Relaxed surfaces of Sr3Fe2Se6O18 (R-3c)

Miller indices refer to the conventional cell with roughly a = 8.9 Å, c = 40.2 Å. A slab's termination, or an adsorbate's site, needn't be the most stable one. Unless it was free, the lattice is the bulk crystal's, which may come from another functional.

A (10-14) slab with O added as an adsorbate (Fe8O73Se24Sr12, net moment 4 μB), relaxed in r2SCAN+U with the first 28 atoms held:
117
Lattice="8.8234 0 0 0 16.6171 0 0 0 27.6609" pbc="T T F"
O 3.575 2.079 6.322
O 5.249 10.39 6.321
O 8.012 0.251 6.64
O 0.813 8.56 6.639
Sr 1.789 0.472 7.116
O 8.081 6.504 7.103
Sr 7.034 8.781 7.115
O 0.742 14.812 7.105
Se 0.862 6.94 7.201
Se 7.961 15.248 7.201
Se 3.224 3.325 7.398
Se 5.6 11.634 7.398
Sr 6.205 1.257 8.15
O 1.825 2.734 8.154
Sr 2.618 9.564 8.15
O 6.999 11.043 8.154
O 3.907 0.169 8.624
O 4.513 3.059 8.554
O 4.916 8.477 8.624
O 4.311 11.367 8.554
O 7.511 3.228 8.91
O 1.179 7.354 8.873
O 1.313 11.536 8.91
O 7.643 15.661 8.873
Se 6.926 4.772 9.221
Se 1.898 13.08 9.221
O 7.253 8.039 9.554
O 1.57 16.348 9.554
Se 3.165 0.054 10.131
O 8.283 5.338 10.113
Se 5.66 8.366 10.132
O 0.535 13.646 10.106
O 2.953 4.496 10.422
O 5.871 12.817 10.425
Sr 0.782 3.115 10.513
Fe 4.417 3.123 10.545
O 5.809 4.575 10.543
Fe 0.031 7.215 10.53
Fe 4.408 11.434 10.541
Sr 8.043 11.422 10.506
O 3.013 12.886 10.544
Fe 8.79 15.521 10.515
O 5.783 1.575 10.592
O 3.05 9.889 10.588
O 2.953 1.674 10.67
O 5.872 9.99 10.666
O 0.531 9.14 10.933
O 8.3 0.819 10.967
Se 3.17 6.112 11.007
Se 5.662 14.427 11.021
O 1.569 6.453 11.567
O 7.265 14.763 11.587
Se 6.943 1.4 11.876
Se 1.877 9.706 11.858
O 7.513 2.932 12.181
O 1.313 11.24 12.174
O 1.071 15.289 12.226
O 7.813 6.996 12.265
O 3.897 5.959 12.496
O 4.928 14.271 12.509
O 4.494 3.119 12.566
O 4.337 11.431 12.563
O 1.797 3.462 12.829
O 7.032 11.786 12.819
Sr 6.232 5.003 13.098
Sr 2.583 13.289 13.094
Se 3.112 2.728 13.525
Se 7.541 8.131 13.546
Se 5.728 11.017 13.497
Se 1.323 16.451 13.468
Sr 1.759 5.878 14.164
O 6.166 7.422 14.171
Sr 7.009 14.193 14.189
O 2.621 15.735 14.222
O 8.775 16.104 14.487
O 0.024 7.708 14.593
O 3.351 3.891 14.784
O 8.277 4.84 14.782
O 5.494 12.154 14.788
O 0.507 13.214 14.794
O 3.004 8.002 14.887
O 5.778 16.321 14.966
Se 2.352 9.506 15.233
Se 6.371 1.241 15.307
O 2.851 12.787 15.745
O 5.965 4.502 15.845
O 3.706 10.122 16.127
O 4.997 1.828 16.178
Se 7.592 4.883 16.304
Se 1.243 13.144 16.295
O 7.35 9.155 16.368
Fe 4.522 11.908 16.424
O 7.528 1.009 16.549
Fe 4.243 3.673 16.477
Sr 5.082 7.869 16.457
O 1.188 9.316 16.479
Sr 3.71 16.141 16.546
Fe 0.027 16.191 16.452
O 7.318 6.567 16.645
Fe 8.742 7.883 16.626
O 1.234 6.461 16.656
O 1.5 0.777 16.802
O 7.542 14.72 16.799
O 1.472 14.792 16.752
O 3.681 5.533 16.91
O 5.069 13.726 16.955
Se 7.499 10.672 17.303
Se 1.295 2.434 17.494
O 5.786 10.916 17.5
O 3.007 2.803 17.606
Se 2.468 6.273 17.932
Se 6.285 14.436 17.998
O 3.199 7.723 18.126
O 5.558 15.883 18.241
O 8.723 7.986 18.288
O 8.013 10.14 18.755
O 0.845 2.157 19.009

A (10-14) slab with O added as an adsorbate (Fe8O73Se24Sr12), relaxed in r2SCAN+U with the first 28 atoms held:
117
Lattice="8.8234 0 0 0 16.6171 0 0 0 27.6609" pbc="T T F"
O 3.575 2.079 6.322
O 5.249 10.39 6.321
O 8.012 0.251 6.64
O 0.813 8.56 6.639
Sr 1.789 0.472 7.116
O 8.081 6.504 7.103
Sr 7.034 8.781 7.115
O 0.742 14.812 7.105
Se 0.862 6.94 7.201
Se 7.961 15.248 7.201
Se 3.224 3.325 7.398
Se 5.6 11.634 7.398
Sr 6.205 1.257 8.15
O 1.825 2.734 8.154
Sr 2.618 9.564 8.15
O 6.999 11.043 8.154
O 3.907 0.169 8.624
O 4.513 3.059 8.554
O 4.916 8.477 8.624
O 4.311 11.367 8.554
O 7.511 3.228 8.91
O 1.179 7.354 8.873
O 1.313 11.536 8.91
O 7.643 15.661 8.873
Se 6.926 4.772 9.221
Se 1.898 13.08 9.221
O 7.253 8.039 9.554
O 1.57 16.348 9.554
Se 3.165 0.06 10.131
O 8.287 5.335 10.105
Se 5.661 8.364 10.132
O 0.535 13.645 10.105
O 2.959 4.506 10.431
O 5.875 12.816 10.424
Sr 0.784 3.123 10.51
Fe 4.415 3.133 10.548
O 5.812 4.573 10.546
Fe 0.03 7.212 10.529
Fe 4.411 11.43 10.545
Sr 8.046 11.416 10.506
O 3.014 12.886 10.544
Fe 8.79 15.523 10.512
O 5.776 1.58 10.592
O 3.051 9.889 10.596
O 2.952 1.682 10.666
O 5.874 9.99 10.668
O 0.533 9.137 10.946
O 8.297 0.82 10.951
Se 3.167 6.12 11.029
Se 5.659 14.427 11.011
O 1.562 6.453 11.582
O 7.259 14.772 11.58
Se 6.943 1.396 11.868
Se 1.88 9.704 11.869
O 7.516 2.926 12.178
O 7.791 6.989 12.236
O 1.315 11.239 12.183
O 1.068 15.286 12.226
O 3.89 5.969 12.52
O 4.923 14.277 12.5
O 4.478 3.137 12.571
O 4.352 11.444 12.577
O 1.778 3.489 12.82
O 7.043 11.8 12.825
Sr 6.25 4.996 13.096
Sr 2.582 13.287 13.086
Se 3.085 2.746 13.518
Se 7.529 8.137 13.508
Se 5.744 11.03 13.509
Se 1.325 16.445 13.469
Sr 1.762 5.926 14.207
O 6.185 7.402 14.175
Sr 7.014 14.211 14.164
O 2.617 15.722 14.225
O 0.027 7.777 14.542
O 8.773 16.1 14.486
O 3.303 3.895 14.795
O 8.3 4.888 14.798
O 5.528 12.173 14.811
O 0.499 13.206 14.809
O 5.786 16.319 14.948
O 3.022 8.066 14.957
Se 6.374 1.239 15.288
Se 2.466 9.616 15.284
O 5.955 4.448 15.75
O 2.842 12.76 15.746
O 4.992 1.817 16.151
O 7.176 9.359 16.229
O 3.864 10.158 16.212
Se 7.557 4.865 16.299
Se 1.238 13.148 16.307
Sr 5.084 7.773 16.443
Fe 4.533 11.981 16.43
Fe 0.026 16.203 16.449
O 7.526 1.018 16.538
Fe 4.255 3.66 16.453
O 1.281 9.457 16.478
Sr 3.707 16.172 16.532
Fe 8.795 7.919 16.634
O 7.297 6.509 16.709
O 1.497 0.795 16.759
O 1.289 6.447 16.82
O 7.534 14.732 16.805
O 1.476 14.793 16.754
O 3.763 5.507 16.941
O 5.017 13.819 16.945
Se 7.445 10.654 17.271
Se 1.311 2.44 17.483
O 3.024 2.784 17.606
O 5.917 11.241 17.659
Se 2.555 6.206 18.012
Se 6.261 14.49 17.992
O 3.266 7.669 18.213
O 5.57 15.955 18.233
O 8.406 8.453 18.431
O 7.672 9.604 18.771
O 0.847 2.129 18.99

A (10-14) slab with O added as an adsorbate (Fe8O73Se24Sr12, net moment 2 μB), relaxed in r2SCAN+U with the first 28 atoms held:
117
Lattice="8.8234 0 0 0 16.6171 0 0 0 27.6609" pbc="T T F"
O 3.575 2.079 6.322
O 5.249 10.39 6.321
O 8.012 0.251 6.64
O 0.813 8.56 6.639
Sr 1.789 0.472 7.116
O 8.081 6.504 7.103
Sr 7.034 8.781 7.115
O 0.742 14.812 7.105
Se 0.862 6.94 7.201
Se 7.961 15.248 7.201
Se 3.224 3.325 7.398
Se 5.6 11.634 7.398
Sr 6.205 1.257 8.15
O 1.825 2.734 8.154
Sr 2.618 9.564 8.15
O 6.999 11.043 8.154
O 3.907 0.169 8.624
O 4.513 3.059 8.554
O 4.916 8.477 8.624
O 4.311 11.367 8.554
O 7.511 3.228 8.91
O 1.179 7.354 8.873
O 1.313 11.536 8.91
O 7.643 15.661 8.873
Se 6.926 4.772 9.221
Se 1.898 13.08 9.221
O 7.253 8.039 9.554
O 1.57 16.348 9.554
Se 3.165 0.055 10.131
O 8.281 5.34 10.116
Se 5.66 8.366 10.132
O 0.534 13.645 10.104
O 2.952 4.499 10.421
O 5.871 12.816 10.423
Sr 0.78 3.115 10.51
Fe 4.414 3.124 10.547
O 5.808 4.574 10.542
Fe 0.035 7.216 10.527
Fe 4.41 11.435 10.544
Sr 8.043 11.423 10.503
O 3.013 12.885 10.545
Fe 8.79 15.521 10.513
O 5.778 1.574 10.592
O 3.051 9.89 10.591
O 2.951 1.676 10.668
O 5.873 9.99 10.666
O 0.53 9.143 10.928
O 8.298 0.818 10.962
Se 3.173 6.114 11.008
Se 5.661 14.428 11.015
O 1.572 6.462 11.567
O 7.264 14.763 11.582
Se 6.942 1.395 11.872
Se 1.874 9.707 11.857
O 7.511 2.927 12.178
O 1.31 11.241 12.172
O 1.073 15.287 12.221
O 7.827 6.999 12.277
O 3.898 5.959 12.497
O 4.926 14.274 12.503
O 4.482 3.122 12.57
O 4.347 11.438 12.571
O 1.783 3.47 12.819
O 7.042 11.786 12.817
Sr 6.238 4.989 13.096
Sr 2.581 13.29 13.092
Se 3.092 2.732 13.521
Se 5.741 11.023 13.502
Se 1.326 16.451 13.46
Se 7.534 8.13 13.551
Sr 1.759 5.889 14.169
O 6.167 7.411 14.173
Sr 7.013 14.204 14.177
O 2.622 15.734 14.216
O 8.778 16.109 14.477
O 0.019 7.72 14.615
O 3.316 3.888 14.79
O 8.275 4.872 14.772
O 5.525 12.164 14.797
O 0.506 13.219 14.792
O 3.017 8.029 14.882
O 5.782 16.319 14.947
Se 2.443 9.572 15.2
Se 6.366 1.241 15.288
O 2.84 12.759 15.746
O 5.955 4.447 15.772
O 3.822 10.13 16.11
O 4.987 1.812 16.162
Se 7.562 4.867 16.287
O 7.253 9.25 16.323
Se 1.236 13.149 16.295
O 1.256 9.427 16.411
Fe 4.53 11.948 16.422
Fe 0.026 16.201 16.443
O 7.527 1.02 16.527
Fe 4.248 3.657 16.462
Sr 5.072 7.817 16.459
Sr 3.708 16.159 16.536
Fe 8.78 7.932 16.611
O 1.285 6.441 16.685
O 7.286 6.519 16.68
O 1.478 14.795 16.744
O 1.495 0.785 16.785
O 7.543 14.732 16.795
O 3.742 5.508 16.939
O 5.048 13.789 16.921
Se 7.457 10.719 17.244
Se 1.294 2.456 17.443
O 3.006 2.79 17.603
O 5.81 11.077 17.597
Se 2.498 6.223 17.951
Se 6.271 14.464 17.981
O 3.206 7.686 18.154
O 5.568 15.922 18.232
O 8.714 8.161 18.276
O 8.035 10.125 18.692
O 0.785 2.214 18.948

A (10-14) slab with O added as an adsorbate (Fe8O73Se24Sr12, net moment 2 μB), relaxed in r2SCAN+U with the first 28 atoms held:
117
Lattice="8.8234 0 0 0 16.6171 0 0 0 27.6609" pbc="T T F"
O 3.575 2.079 6.322
O 5.249 10.39 6.321
O 8.012 0.251 6.64
O 0.813 8.56 6.639
Sr 1.789 0.472 7.116
O 8.081 6.504 7.103
Sr 7.034 8.781 7.115
O 0.742 14.812 7.105
Se 0.862 6.94 7.201
Se 7.961 15.248 7.201
Se 3.224 3.325 7.398
Se 5.6 11.634 7.398
Sr 6.205 1.257 8.15
O 1.825 2.734 8.154
Sr 2.618 9.564 8.15
O 6.999 11.043 8.154
O 3.907 0.169 8.624
O 4.513 3.059 8.554
O 4.916 8.477 8.624
O 4.311 11.367 8.554
O 7.511 3.228 8.91
O 1.179 7.354 8.873
O 1.313 11.536 8.91
O 7.643 15.661 8.873
Se 6.926 4.772 9.221
Se 1.898 13.08 9.221
O 7.253 8.039 9.554
O 1.57 16.348 9.554
Se 3.166 0.053 10.131
O 8.28 5.339 10.117
Se 5.66 8.366 10.132
O 0.536 13.645 10.107
O 2.953 4.493 10.421
O 5.874 12.815 10.42
Sr 0.782 3.114 10.513
Fe 4.418 3.122 10.545
O 5.808 4.575 10.543
Fe 0.028 7.217 10.536
Fe 4.409 11.432 10.536
Sr 8.045 11.419 10.507
O 3.014 12.886 10.542
Fe 8.79 15.522 10.515
O 5.783 1.575 10.592
O 3.049 9.886 10.585
O 2.955 1.674 10.67
O 5.874 9.99 10.663
O 0.533 9.141 10.938
O 8.301 0.82 10.968
Se 3.174 6.112 10.994
Se 5.664 14.426 11.01
O 1.574 6.455 11.558
O 7.265 14.762 11.582
Se 6.944 1.401 11.876
Se 1.882 9.704 11.859
O 7.513 2.933 12.181
O 1.317 11.237 12.18
O 1.072 15.29 12.226
O 7.824 7.002 12.284
O 3.905 5.964 12.482
O 4.332 11.42 12.55
O 4.925 14.272 12.496
O 4.497 3.12 12.569
O 1.8 3.454 12.831
O 7.028 11.779 12.819
Sr 6.234 5.014 13.099
Sr 2.587 13.29 13.09
Se 3.117 2.722 13.527
Se 5.719 11.016 13.493
Se 1.317 16.446 13.474
Se 7.577 8.126 13.591
Sr 1.755 5.858 14.132
O 6.206 7.41 14.229
Sr 7.007 14.18 14.175
O 2.612 15.729 14.23
O 8.767 16.094 14.489
O 0.06 7.707 14.62
O 3.354 3.883 14.791
O 8.282 4.827 14.774
O 5.461 12.169 14.763
O 0.501 13.213 14.78
O 3.014 7.955 14.887
O 5.767 16.289 14.966
Se 2.295 9.419 15.249
Se 6.362 1.208 15.303
O 2.843 12.789 15.734
O 5.98 4.464 15.847
O 3.643 10.105 16.078
O 4.987 1.795 16.175
Se 7.609 4.817 16.301
Se 1.233 13.129 16.282
Fe 4.5 11.883 16.4
O 7.516 0.987 16.547
Fe 4.25 3.634 16.481
Sr 5.113 7.898 16.502
Fe 0.016 16.166 16.456
O 1.293 6.403 16.632
O 7.42 9.034 16.568
O 1.267 9.163 16.627
Sr 3.699 16.108 16.554
O 7.366 6.493 16.717
O 1.489 0.752 16.807
Fe 8.821 7.784 16.761
O 7.529 14.693 16.793
O 1.457 14.77 16.76
O 3.728 5.485 16.959
O 5.066 13.676 16.983
Se 7.492 10.695 17.3
Se 1.287 2.427 17.443
O 5.742 10.796 17.373
O 2.999 2.77 17.605
Se 2.503 6.204 17.967
Se 6.287 14.405 18.007
O 3.227 7.652 18.175
O 5.551 15.85 18.24
O 0.068 7.814 18.377
O 7.955 10.542 18.827
O 0.773 2.212 18.949

A (10-14) slab with O2H added as an adsorbate (Fe8HO74Se24Sr12, net moment 1 μB), relaxed in r2SCAN+U with the first 28 atoms held:
119
Lattice="8.8234 0 0 0 16.6171 0 0 0 27.6609" pbc="T T F"
O 3.575 2.079 6.322
O 5.249 10.39 6.321
O 8.012 0.251 6.64
O 0.813 8.56 6.639
Sr 1.789 0.472 7.116
O 8.081 6.504 7.103
Sr 7.034 8.781 7.115
O 0.742 14.812 7.105
Se 0.862 6.94 7.201
Se 7.961 15.248 7.201
Se 3.224 3.325 7.398
Se 5.6 11.634 7.398
Sr 6.205 1.257 8.15
O 1.825 2.734 8.154
Sr 2.618 9.564 8.15
O 6.999 11.043 8.154
O 3.907 0.169 8.624
O 4.513 3.059 8.554
O 4.916 8.477 8.624
O 4.311 11.367 8.554
O 7.511 3.228 8.91
O 1.179 7.354 8.873
O 1.313 11.536 8.91
O 7.643 15.661 8.873
Se 6.926 4.772 9.221
Se 1.898 13.08 9.221
O 7.253 8.039 9.554
O 1.57 16.348 9.554
Se 3.164 0.056 10.132
O 8.289 5.336 10.105
Se 5.658 8.365 10.132
O 0.539 13.647 10.112
O 2.952 4.502 10.423
O 5.869 12.81 10.423
Sr 0.779 3.11 10.507
Fe 4.416 3.122 10.541
O 5.811 4.575 10.544
Fe 0.033 7.213 10.513
Fe 4.407 11.434 10.548
Sr 8.041 11.426 10.513
O 3.013 12.883 10.544
Fe 8.791 15.523 10.529
O 5.777 1.578 10.594
O 3.044 9.883 10.592
O 2.953 1.68 10.667
O 5.872 9.986 10.668
O 8.294 0.829 10.949
Se 3.162 6.116 11.008
O 0.524 9.127 10.961
Se 5.649 14.427 11.004
O 1.56 6.452 11.577
O 7.25 14.771 11.567
Se 6.945 1.396 11.871
Se 1.88 9.704 11.872
O 7.512 2.929 12.185
O 7.75 6.982 12.22
O 1.31 11.235 12.18
O 1.018 15.298 12.263
O 3.9 5.965 12.495
O 4.918 14.281 12.492
O 4.487 3.124 12.566
O 4.337 11.434 12.57
O 1.791 3.471 12.821
O 7.033 11.793 12.826
Sr 6.243 4.984 13.091
Sr 2.577 13.301 13.1
Se 3.099 2.717 13.504
Se 7.498 8.145 13.461
Se 5.725 11.054 13.528
Se 1.278 16.439 13.539
Sr 1.812 5.892 14.167
O 6.202 7.43 14.217
Sr 7.046 14.212 14.165
O 2.616 15.716 14.224
O 0.047 7.799 14.477
O 8.777 16.085 14.581
O 3.328 3.868 14.786
O 8.322 4.917 14.773
O 5.486 12.214 14.792
O 0.513 13.196 14.77
O 3.039 7.993 14.938
O 5.776 16.328 14.952
Se 6.375 1.235 15.316
Se 2.448 9.53 15.276
O 6.002 4.427 15.739
O 2.83 12.72 15.746
O 3.828 10.102 16.147
O 4.983 1.813 16.194
Se 7.604 4.831 16.282
Se 1.228 13.116 16.282
Fe 4.3 3.66 16.428
Fe 8.803 7.874 16.445
Sr 5.12 7.852 16.54
O 1.296 9.315 16.523
Fe 4.546 11.938 16.457
Sr 3.718 16.071 16.512
O 7.52 1.023 16.562
O 7.351 6.471 16.74
O 7.458 14.643 16.72
O 1.474 14.758 16.749
Fe 8.799 16.131 16.656
O 1.55 0.812 16.755
O 1.291 6.404 16.789
O 7.338 9.07 16.809
O 3.814 5.511 16.916
O 4.966 13.77 17.004
Se 1.342 2.491 17.139
Se 7.527 10.754 17.432
O 2.953 2.885 17.582
O 5.812 11.075 17.579
Se 2.57 6.157 17.977
Se 6.255 14.436 17.995
O 3.245 7.629 18.229
O 5.582 15.916 18.215
O 0.584 2.456 18.62
O 8.659 16.027 18.731
O 8.035 10.553 18.942
H 0.131 1.369 19.061
O 8.537 0.412 19.555

A (10-14) slab with O2H added as an adsorbate (Fe8HO74Se24Sr12, net moment 1 μB), relaxed in r2SCAN+U with the first 28 atoms held:
119
Lattice="8.8234 0 0 0 16.6171 0 0 0 27.6609" pbc="T T F"
O 3.575 2.079 6.322
O 5.249 10.39 6.321
O 8.012 0.251 6.64
O 0.813 8.56 6.639
Sr 1.789 0.472 7.116
O 8.081 6.504 7.103
Sr 7.034 8.781 7.115
O 0.742 14.812 7.105
Se 0.862 6.94 7.201
Se 7.961 15.248 7.201
Se 3.224 3.325 7.398
Se 5.6 11.634 7.398
Sr 6.205 1.257 8.15
O 1.825 2.734 8.154
Sr 2.618 9.564 8.15
O 6.999 11.043 8.154
O 3.907 0.169 8.624
O 4.513 3.059 8.554
O 4.916 8.477 8.624
O 4.311 11.367 8.554
O 7.511 3.228 8.91
O 1.179 7.354 8.873
O 1.313 11.536 8.91
O 7.643 15.661 8.873
Se 6.926 4.772 9.221
Se 1.898 13.08 9.221
O 7.253 8.039 9.554
O 1.57 16.348 9.554
Se 3.163 0.055 10.132
O 8.287 5.335 10.107
Se 5.658 8.365 10.132
O 0.54 13.647 10.112
O 2.951 4.501 10.421
O 5.867 12.811 10.424
Sr 0.778 3.107 10.506
Fe 4.416 3.121 10.539
O 5.809 4.575 10.542
Fe 0.033 7.214 10.512
Fe 4.407 11.434 10.548
Sr 8.041 11.428 10.514
O 3.013 12.883 10.543
Fe 8.791 15.522 10.533
O 5.776 1.578 10.596
O 3.045 9.883 10.592
O 2.953 1.68 10.667
O 5.872 9.986 10.668
O 8.291 0.829 10.949
Se 3.162 6.114 11.006
O 0.525 9.127 10.96
Se 5.647 14.428 11.003
O 1.56 6.451 11.576
O 7.246 14.773 11.566
Se 6.944 1.395 11.873
Se 1.881 9.705 11.871
O 7.51 2.928 12.187
O 7.749 6.985 12.219
O 1.309 11.235 12.179
O 1.009 15.298 12.269
O 3.9 5.962 12.493
O 4.915 14.284 12.491
O 4.488 3.126 12.565
O 4.336 11.435 12.571
O 1.791 3.465 12.819
O 7.03 11.795 12.825
Sr 6.246 4.985 13.081
Sr 2.572 13.306 13.098
Se 3.1 2.706 13.495
Se 7.502 8.142 13.466
Se 5.723 11.056 13.529
Se 1.257 16.437 13.555
Sr 1.814 5.882 14.16
O 6.205 7.427 14.22
Sr 7.047 14.211 14.164
O 2.603 15.719 14.237
O 0.051 7.784 14.479
O 8.766 16.082 14.598
O 3.319 3.848 14.791
O 8.327 4.902 14.765
O 5.485 12.214 14.795
O 0.506 13.18 14.76
O 3.04 7.975 14.938
O 5.768 16.317 14.983
Se 6.375 1.221 15.349
Se 2.446 9.51 15.274
O 6.001 4.413 15.72
O 2.826 12.699 15.725
O 3.824 10.085 16.142
O 4.978 1.807 16.228
Se 7.603 4.814 16.27
Se 1.223 13.085 16.269
Fe 4.308 3.653 16.421
Fe 8.808 7.853 16.447
Sr 5.123 7.846 16.544
O 1.3 9.292 16.527
Fe 4.541 11.92 16.456
Sr 3.706 16.031 16.525
O 7.519 1.009 16.593
O 7.352 6.449 16.737
O 7.419 14.589 16.723
Fe 8.763 16.07 16.726
O 1.539 0.785 16.838
O 1.297 6.378 16.79
O 7.346 9.047 16.812
O 1.465 14.722 16.75
O 3.829 5.495 16.928
O 4.928 13.735 17.048
Se 1.347 2.466 17.091
Se 7.527 10.732 17.439
O 2.918 2.899 17.576
O 5.81 11.042 17.567
Se 2.576 6.141 17.98
Se 6.234 14.406 18.019
O 3.244 7.615 18.228
O 5.565 15.889 18.224
O 0.539 2.54 18.59
O 8.623 15.971 18.729
H 0.232 1.592 18.945
O 8.02 10.525 18.954
O 8.618 0.36 19.546

A (10-14) slab with O2H added as an adsorbate (Fe8HO74Se24Sr12, net moment 3 μB), relaxed in r2SCAN+U with the first 28 atoms held:
119
Lattice="8.8234 0 0 0 16.6171 0 0 0 27.6609" pbc="T T F"
O 3.575 2.079 6.322
O 5.249 10.39 6.321
O 8.012 0.251 6.64
O 0.813 8.56 6.639
Sr 1.789 0.472 7.116
O 8.081 6.504 7.103
Sr 7.034 8.781 7.115
O 0.742 14.812 7.105
Se 0.862 6.94 7.201
Se 7.961 15.248 7.201
Se 3.224 3.325 7.398
Se 5.6 11.634 7.398
Sr 6.205 1.257 8.15
O 1.825 2.734 8.154
Sr 2.618 9.564 8.15
O 6.999 11.043 8.154
O 3.907 0.169 8.624
O 4.513 3.059 8.554
O 4.916 8.477 8.624
O 4.311 11.367 8.554
O 7.511 3.228 8.91
O 1.179 7.354 8.873
O 1.313 11.536 8.91
O 7.643 15.661 8.873
Se 6.926 4.772 9.221
Se 1.898 13.08 9.221
O 7.253 8.039 9.554
O 1.57 16.348 9.554
Se 3.165 0.056 10.132
O 8.29 5.335 10.102
Se 5.66 8.363 10.132
O 0.535 13.644 10.107
O 2.957 4.499 10.43
O 5.873 12.81 10.427
Sr 0.784 3.119 10.518
Fe 4.419 3.126 10.548
O 5.813 4.575 10.547
Fe 0.027 7.211 10.531
Fe 4.406 11.428 10.539
Sr 8.046 11.414 10.51
O 3.013 12.884 10.543
Fe 8.791 15.522 10.514
O 5.784 1.577 10.593
O 3.044 9.887 10.594
O 2.954 1.676 10.67
O 5.871 9.989 10.666
O 8.301 0.819 10.967
Se 3.169 6.118 11.007
O 0.531 9.133 10.959
Se 5.664 14.422 11.016
O 1.569 6.454 11.571
O 7.266 14.759 11.583
Se 6.944 1.399 11.876
Se 1.882 9.702 11.877
O 7.516 2.93 12.187
O 7.775 6.982 12.231
O 1.314 11.235 12.192
O 1.078 15.291 12.222
O 3.904 5.977 12.495
O 4.929 14.269 12.504
O 4.494 3.125 12.571
O 4.334 11.427 12.561
O 1.799 3.48 12.841
O 7.03 11.777 12.826
Sr 6.242 5.007 13.104
Sr 2.585 13.29 13.09
Se 3.113 2.745 13.536
Se 7.549 8.135 13.514
Se 5.721 11.013 13.497
Se 1.329 16.452 13.464
Sr 1.772 5.909 14.166
O 6.234 7.393 14.24
Sr 7.011 14.188 14.177
O 2.626 15.736 14.219
O 0.074 7.809 14.505
O 8.78 16.103 14.481
O 3.365 3.911 14.793
O 8.315 4.892 14.786
O 5.481 12.153 14.785
O 0.51 13.224 14.781
O 3.036 7.994 14.968
O 5.793 16.311 14.951
Se 6.395 1.226 15.289
Se 2.378 9.484 15.353
O 2.84 12.752 15.739
O 6.007 4.489 15.828
O 5.019 1.817 16.155
O 3.744 10.104 16.23
Se 7.633 4.831 16.308
Se 1.237 13.14 16.286
Fe 4.524 11.928 16.431
Fe 0.036 16.18 16.446
O 7.54 1.002 16.541
Fe 4.278 3.648 16.472
Sr 5.123 7.775 16.505
Sr 3.72 16.151 16.537
O 1.246 9.234 16.635
O 1.312 6.369 16.723
Fe -0.001 7.798 16.689
O 7.332 9.06 16.719
O 1.484 14.782 16.748
O 1.506 0.77 16.783
O 7.404 6.493 16.79
O 7.545 14.708 16.789
O 5.042 13.768 16.933
O 3.789 5.484 16.977
Se 7.52 10.744 17.182
Se 1.318 2.424 17.476
O 5.857 11.056 17.521
O 3.033 2.765 17.594
Se 2.539 6.173 17.998
Se 6.277 14.443 17.984
O 3.248 7.634 18.211
O 5.578 15.904 18.231
O 8.177 10.684 18.69
O 0.177 7.682 18.808
O 0.852 2.152 18.989
H 0.035 9.548 19.167
O 0.563 8.702 19.539

A (10-14) slab with O2H added as an adsorbate (Fe8HO74Se24Sr12, net moment 1 μB), relaxed in r2SCAN+U with the first 28 atoms held:
119
Lattice="8.8234 0 0 0 16.6171 0 0 0 27.6609" pbc="T T F"
O 3.575 2.079 6.322
O 5.249 10.39 6.321
O 8.012 0.251 6.64
O 0.813 8.56 6.639
Sr 1.789 0.472 7.116
O 8.081 6.504 7.103
Sr 7.034 8.781 7.115
O 0.742 14.812 7.105
Se 0.862 6.94 7.201
Se 7.961 15.248 7.201
Se 3.224 3.325 7.398
Se 5.6 11.634 7.398
Sr 6.205 1.257 8.15
O 1.825 2.734 8.154
Sr 2.618 9.564 8.15
O 6.999 11.043 8.154
O 3.907 0.169 8.624
O 4.513 3.059 8.554
O 4.916 8.477 8.624
O 4.311 11.367 8.554
O 7.511 3.228 8.91
O 1.179 7.354 8.873
O 1.313 11.536 8.91
O 7.643 15.661 8.873
Se 6.926 4.772 9.221
Se 1.898 13.08 9.221
O 7.253 8.039 9.554
O 1.57 16.348 9.554
Se 3.165 0.057 10.132
O 8.284 5.339 10.112
Se 5.66 8.364 10.132
O 0.536 13.644 10.107
O 2.956 4.502 10.423
O 5.872 12.809 10.421
Sr 0.783 3.119 10.514
Fe 4.416 3.126 10.549
O 5.81 4.575 10.543
Fe 0.032 7.214 10.533
Fe 4.407 11.429 10.539
Sr 8.045 11.415 10.506
O 3.014 12.883 10.543
Fe 8.791 15.523 10.512
O 5.779 1.575 10.591
O 3.048 9.887 10.596
O 2.951 1.677 10.668
O 5.871 9.989 10.667
O 0.532 9.137 10.949
O 8.299 0.818 10.96
Se 3.176 6.119 11.002
Se 5.661 14.423 11.005
O 1.576 6.463 11.565
O 7.263 14.76 11.575
Se 6.943 1.396 11.871
Se 1.879 9.704 11.873
O 7.514 2.927 12.178
O 1.313 11.237 12.186
O 1.075 15.293 12.218
O 7.813 6.99 12.267
O 3.908 5.975 12.491
O 4.923 14.271 12.492
O 4.487 3.127 12.571
O 4.337 11.434 12.566
O 1.792 3.487 12.826
O 7.032 11.777 12.819
Sr 6.25 4.999 13.099
Sr 2.577 13.294 13.082
Se 3.1 2.75 13.531
Se 5.725 11.019 13.497
Se 1.322 16.452 13.464
Se 7.564 8.13 13.553
Sr 1.773 5.904 14.162
O 6.219 7.411 14.234
Sr 7.008 14.195 14.159
O 2.618 15.736 14.219
O 8.772 16.097 14.476
O 0.055 7.777 14.595
O 3.339 3.908 14.795
O 8.317 4.874 14.76
O 5.504 12.162 14.791
O 0.495 13.215 14.764
O 5.783 16.289 14.935
O 3.057 8.009 14.976
Se 6.377 1.206 15.272
Se 2.451 9.529 15.341
O 5.997 4.396 15.729
O 2.82 12.725 15.72
O 4.999 1.781 16.141
O 3.85 10.116 16.216
Se 7.601 4.783 16.27
Se 1.218 13.126 16.27
Fe 4.513 11.964 16.42
Fe 0.015 16.167 16.444
O 7.523 0.989 16.524
Fe 4.283 3.615 16.456
Sr 5.117 7.724 16.522
Sr 3.7 16.158 16.542
O 1.31 9.314 16.587
O 1.403 6.283 16.723
O 7.36 6.421 16.748
Fe 0.062 7.769 16.73
O 1.47 14.762 16.735
O 1.478 0.743 16.806
O 7.525 14.692 16.786
O 7.283 9.098 16.853
O 4.994 13.807 16.925
O 3.894 5.43 17.047
Se 7.472 10.777 17.124
Se 1.297 2.426 17.437
O 3.014 2.737 17.567
O 5.894 11.21 17.584
Se 2.588 6.099 18.018
Se 6.247 14.455 17.977
O 3.255 7.583 18.224
O 5.577 15.929 18.224
O 8.242 10.839 18.646
O 0.191 7.66 18.734
O 0.803 2.217 18.951
H 8.575 9.893 18.983
O 0.237 8.665 19.55
